Relaxed surfaces of KIn2N4H16MgZn6F21 (P1)

Miller indices refer to the conventional cell with roughly a = 5.8 Å, b = 7.1 Å, c = 12.3 Å, alpha = 78.9°, beta = 103.6°, gamma = 90.0°. A slab's termination, or an adsorbate's site, needn't be the most stable one. Unless it was free, the lattice is the bulk crystal's, which may come from another functional.

A (001) slab (21 F, 16 H, 2 In, 1 K, 1 Mg, 4 N and 6 Zn atoms), relaxed in r2SCAN with the first 19 atoms held:
51
Lattice="5.7947 0 0 0.0008 7.076 0 0 0 27.1871" pbc="T T F"
H 0.43 0.877 11.531
N 0.007 0.043 11.945
F 2.969 0.075 12.005
H 4.791 0.174 12.04
Zn 5.772 3.6 11.986
F 4.291 4.73 12.786
F 1.458 4.73 12.856
H 0.429 6.975 12.866
K 2.884 2.405 13.601
F 5.763 2.378 13.597
Mg 2.905 5.921 13.604
F 1.459 0.05 14.369
F 4.312 0.009 14.462
H 0.586 4.649 14.46
H 5.182 5.581 15.136
Zn 5.787 1.222 15.239
F 2.883 4.772 15.233
N 5.779 4.764 15.278
H 5.199 3.93 15.403
F 5.632 4.945 7.374
H 5.283 1.8 7.756
H 5.671 3.45 7.87
N 5.783 2.496 8.298
H 0.996 2.272 8.377
F 2.719 2.433 8.783
Zn 5.742 6.036 8.837
H 5.373 2.481 9.236
F 4.371 0.185 9.319
F 1.387 0.091 9.363
In 2.887 4.34 10.073
Zn 2.869 1.094 10.252
F 0.115 4.749 10.329
F 4.328 2.49 11.016
F 1.474 2.413 11.19
H 0.191 6.294 11.374
F 1.569 2.327 15.986
F 4.379 2.418 16.132
H 0.57 4.885 16.109
F 0.16 0.189 16.943
Zn 2.825 3.744 16.931
In 2.792 0.504 17.138
F 1.284 4.785 17.75
F 4.3 4.647 17.916
H 5.33 2.356 17.989
Zn 5.62 5.93 18.339
F 2.66 2.438 18.413
H 0.946 2.584 18.849
N 5.734 2.357 18.929
H 5.631 1.404 19.363
H 5.228 3.056 19.462
F 5.618 6.972 19.844

A (001) slab (21 F, 16 H, 2 In, 1 K, 1 Mg, 4 N and 6 Zn atoms), relaxed in r2SCAN with the first 19 atoms held:
51
Lattice="5.7947 0 0 0.0008 7.076 0 0 0 27.121" pbc="T T F"
H 5.182 5.581 11.735
Zn 5.787 1.222 11.838
F 2.883 4.772 11.832
N 5.779 4.764 11.877
H 5.199 3.93 12.002
F 4.32 2.458 12.615
F 1.453 2.402 12.695
H 0.557 4.894 12.715
F 0.012 0.094 13.52
In 2.867 0.098 13.516
Zn 2.892 3.644 13.498
F 1.418 4.832 14.309
H 0.577 2.344 14.353
F 4.348 4.78 14.392
H 5.191 3.308 15.019
F 2.862 2.523 15.212
N 5.778 2.483 15.174
Zn 5.783 6.004 15.183
H 5.19 1.659 15.322
F 0.122 2.767 7.268
H 0.178 6.639 7.496
H 0.006 1.216 7.741
N 5.633 0.265 8.144
H 4.593 0.15 8.337
F 3.071 0.144 8.707
Zn 5.744 3.762 8.787
H 0.363 0.178 9.017
F 4.227 4.718 9.372
F 1.447 4.784 9.424
K 2.866 2.343 10.222
F 5.757 2.358 10.169
Mg 2.892 5.987 10.178
F 1.431 0.085 10.937
H 0.611 4.67 11.078
F 4.329 7.07 11.111
F 1.49 0.017 16.006
F 4.388 0.208 16.005
H 0.598 2.588 15.984
H 2.745 4.023 16.327
H 2.324 5.648 16.555
Zn 2.937 1.25 16.909
N 2.851 4.846 16.931
F 5.649 4.941 16.907
H 3.845 5.094 16.964
F 1.404 2.42 17.57
F 4.228 2.558 17.872
H 2.517 4.637 17.87
Zn 5.779 3.512 18.282
F 2.673 0.049 18.455
In 0.575 6.995 19.159
F 0.881 4.672 19.43

A (01-2) slab (63 F, 48 H, 6 In, 3 K, 3 Mg, 12 N and 18 Zn atoms), relaxed in r2SCAN with the first 72 atoms held:
153
Lattice="5.7947 0 0 -2.8916 20.2701 0 0 0 27.8634" pbc="T T F"
F 4.327 10.177 11.83
F 1.472 13.027 11.788
F -1.49 13.067 11.845
Zn -0.009 14.451 11.849
F 1.448 15.92 11.8
F 1.508 1.473 11.861
Zn 0.003 2.902 11.91
F 1.433 4.363 11.95
F 4.363 4.358 11.853
Zn 2.907 5.801 11.929
F 1.467 7.279 11.871
Zn 0.006 8.738 11.893
F 1.474 10.197 11.93
Mg 2.919 11.622 11.862
F -1.442 15.951 11.907
Zn 2.885 17.39 11.861
F 1.455 18.806 11.887
F -1.477 18.85 11.938
Zn 0.031 20.235 11.905
F 4.382 1.412 11.964
F 4.335 7.279 11.969
H 0.443 11.185 13.071
H -0.429 16.967 13.096
H 0.572 5.229 13.289
H -0.581 6.428 13.317
H 5.205 0.588 13.368
H -2.313 19.682 13.359
F 0.027 2.906 13.941
In 2.882 2.904 13.946
N -0.001 5.818 13.899
F 2.897 5.838 13.941
F -0.017 8.737 13.901
K 2.899 8.713 13.913
H -0.989 11.435 13.905
F 2.984 11.536 13.877
N 0.021 11.598 13.907
H 0.19 12.606 13.926
F 0.028 14.432 13.911
In 2.953 14.514 13.93
H 1.018 17.197 13.913
F 2.842 17.308 13.935
N 0.008 17.366 13.93
N 5.794 0 13.963
H -0.145 18.378 13.957
F -0.014 20.216 13.955
H -0.598 5.232 14.486
H 0.601 6.384 14.502
H 0.592 0.586 14.554
H 2.314 19.684 14.565
H 0.445 11.154 14.727
H -0.408 16.927 14.756
F 1.468 1.492 15.944
F 4.328 4.39 15.903
Mg 2.92 5.836 15.935
F 1.473 7.24 15.861
F 4.305 7.281 15.918
Zn -0.008 8.665 15.922
F 1.449 10.134 15.872
Zn 2.886 11.604 15.933
F -1.382 15.956 15.933
F 1.472 18.841 15.925
Zn 2.907 0.015 16.002
F 4.336 1.493 16.042
Zn 0.007 2.951 15.965
F 1.475 4.41 16.003
F -1.441 10.164 15.98
F 1.456 13.019 15.959
F -1.476 13.064 16.011
Zn 0.032 14.448 15.978
F 1.491 15.896 16.037
Zn 2.906 17.385 15.983
F -1.458 18.846 16.022
F 0.139 15.921 7.293
F 0.155 7.277 7.432
F 4.258 10.219 7.57
F 1.63 13.081 7.737
F 1.386 10.301 7.781
Zn -0.085 9.028 7.895
F -1.446 13.013 7.853
Zn 0.074 14.192 7.851
Zn 2.907 11.584 7.953
H 0.071 17.026 8.603
H 0.089 6.113 8.678
H 2.554 2.432 8.992
H 0.611 11.1 9.28
H -0.648 12.185 9.371
H -0.003 4.575 9.52
N -0.165 5.6 9.546
N -0.159 17.502 9.496
H 0.073 18.506 9.494
H 4.625 5.738 9.728
H -1.181 17.415 9.669
H 3.976 2.799 9.84
N 2.938 2.894 9.809
H 2.7 3.892 9.818
F -0.002 14.478 9.817
F -0.113 2.899 9.909
F 2.863 5.845 9.933
In 2.752 8.281 9.865
F 0.069 8.718 9.877
N -0.008 11.607 9.914
F 2.906 11.658 9.9
K 2.906 14.627 9.899
F 2.942 17.376 9.89
In 2.681 20.112 9.891
F 0.296 20.233 9.916
H 0.359 5.975 10.336
H 0.353 17.056 10.259
H -0.555 10.957 10.492
H 0.557 12.195 10.539
H 2.518 2.441 10.634
H 0.522 5.254 17.242
H 0.571 0.135 17.288
H 3.445 13.826 17.327
H 2.387 15.112 17.331
H -0.428 11.36 17.523
H 0.243 6.784 17.845
H 4.836 0.199 17.9
K 2.92 2.996 17.882
H 4.831 5.647 17.921
F 2.988 5.714 17.919
F 2.848 11.437 17.922
N 2.975 14.516 17.935
F 2.946 0.266 18.041
F 0.035 2.925 17.957
N 0.048 5.787 17.98
F 0.102 8.571 17.965
In 2.988 9.087 17.994
F 0.025 14.408 17.983
F 2.628 17.459 17.998
H 1.113 11.592 18.107
N 2.899 20.156 18.094
H 2.896 19.12 18.187
N 0.111 11.738 18.302
H -0.048 12.768 18.33
H -2.09 15.07 18.379
In 0.273 17.336 18.426
H 2.373 14.049 18.605
H 0.346 0.366 18.926
H 0.389 5.479 18.894
H -0.126 11.226 19.173
Zn 0.017 2.993 19.925
Zn 2.941 5.736 19.915
Mg 2.98 0.44 19.957
F 1.472 4.327 20.02
F 4.322 4.308 20.041
Zn 0.032 8.277 19.986
F 1.397 1.477 20.106
F 4.446 1.59 20.172
F 1.516 7.082 20.208
F 4.352 7.073 20.215
F 0.415 18.944 20.291
F -0.142 10.044 20.411

A (01-1) slab (42 F, 32 H, 4 In, 2 K, 2 Mg, 8 N and 12 Zn atoms), relaxed in r2SCAN with the first 38 atoms held:
102
Lattice="5.7947 0 0 -2.8908 15.0453 0 0 0 26.4386" pbc="T T F"
Zn 0.003 4.453 11.315
F 1.508 3.064 11.654
H -0.581 8.229 11.715
F -0.017 10.61 11.652
K 2.899 10.59 11.67
F 4.382 3.034 11.771
H 0.445 13.16 11.792
H 0.572 7.067 12.012
Zn 2.923 1.625 12.105
N -0.001 7.799 12.44
F 4.347 0.244 12.474
F 1.415 0.301 12.512
F 2.897 7.83 12.475
Zn 2.886 13.919 12.832
H 0.601 8.507 12.868
H -0.598 7.394 13.164
F 1.449 12.488 13.172
H 5.205 2.621 13.345
F 0.027 5.007 13.269
In 2.882 5.007 13.275
F -1.441 12.546 13.267
Zn -0.008 11.087 13.617
H 0.579 1.486 13.655
F 1.473 9.699 13.944
F -1.489 9.754 13.988
N -0.001 2.215 14.077
F 2.877 2.161 14.084
H -0.428 13.846 14.137
Mg 2.92 8.367 14.395
H 0.592 2.94 14.487
H 2.747 0.392 14.584
H 5.206 1.814 14.815
F 1.475 7.013 14.847
F 4.328 6.967 14.756
N 0.009 14.456 14.831
H 1.019 14.289 14.861
F 2.843 14.402 14.852
Zn 0.007 5.599 15.206
F 2.7 1.786 7.425
H -0.428 6.084 7.711
F 0.152 9.293 7.914
In 2.524 9.259 7.87
H -0.191 7.672 8.234
Zn 2.886 0.176 8.281
H 2.756 3.182 8.347
F -1.462 13.994 8.422
F 1.529 14.089 8.405
N -0.053 6.664 8.452
H 0.968 6.516 8.553
F 2.686 6.714 8.609
H 2.76 4.878 8.741
N 2.992 3.921 9.044
Mg 2.898 12.836 9.044
H 4.008 3.884 9.23
H -0.529 6.418 9.335
F -1.615 11.376 9.32
F 1.444 11.508 9.307
F -0.063 3.77 9.452
Zn -0.081 10.112 9.683
H 2.495 3.741 9.919
In 0.063 1.462 10.047
F 1.603 8.803 10.071
F 2.966 1.014 10.15
F -1.445 8.658 10.189
H 0.42 12.749 10.176
Zn 2.89 7.239 10.549
H 0.185 14.35 10.672
F 4.392 5.864 10.768
F 1.41 5.884 10.938
H -0.997 13.212 10.947
F 2.975 13.298 10.929
N 0.013 13.364 10.89
F 1.464 4.147 15.538
F 4.296 4.22 15.536
In 3.013 11.759 15.45
F -0.015 11.618 15.588
H -0.4 14.29 15.756
H 0.591 8.16 15.899
Zn 2.904 2.775 16.097
F 3.099 8.937 16.29
F 4.359 1.357 16.382
H 0.315 9.748 16.382
F 1.29 1.424 16.612
H -0.868 8.61 16.567
N 0.145 8.765 16.604
Zn 2.872 15.019 16.75
F 0.03 6.031 17.12
K 2.86 6.077 17.185
F -1.397 13.686 17.176
F 1.478 13.735 17.315
H 0.307 2.849 17.401
H 0.544 8.531 17.522
Zn 0.027 12.352 17.473
H 0.033 4.493 17.69
F 3.003 3.491 17.903
N -0.121 3.522 18.048
H 4.636 3.377 18.097
Zn 2.867 9.885 18.065
F -1.375 10.969 18.092
F 1.348 11.076 18.098
F 2.174 8.311 18.725
H 0.328 3.416 18.95
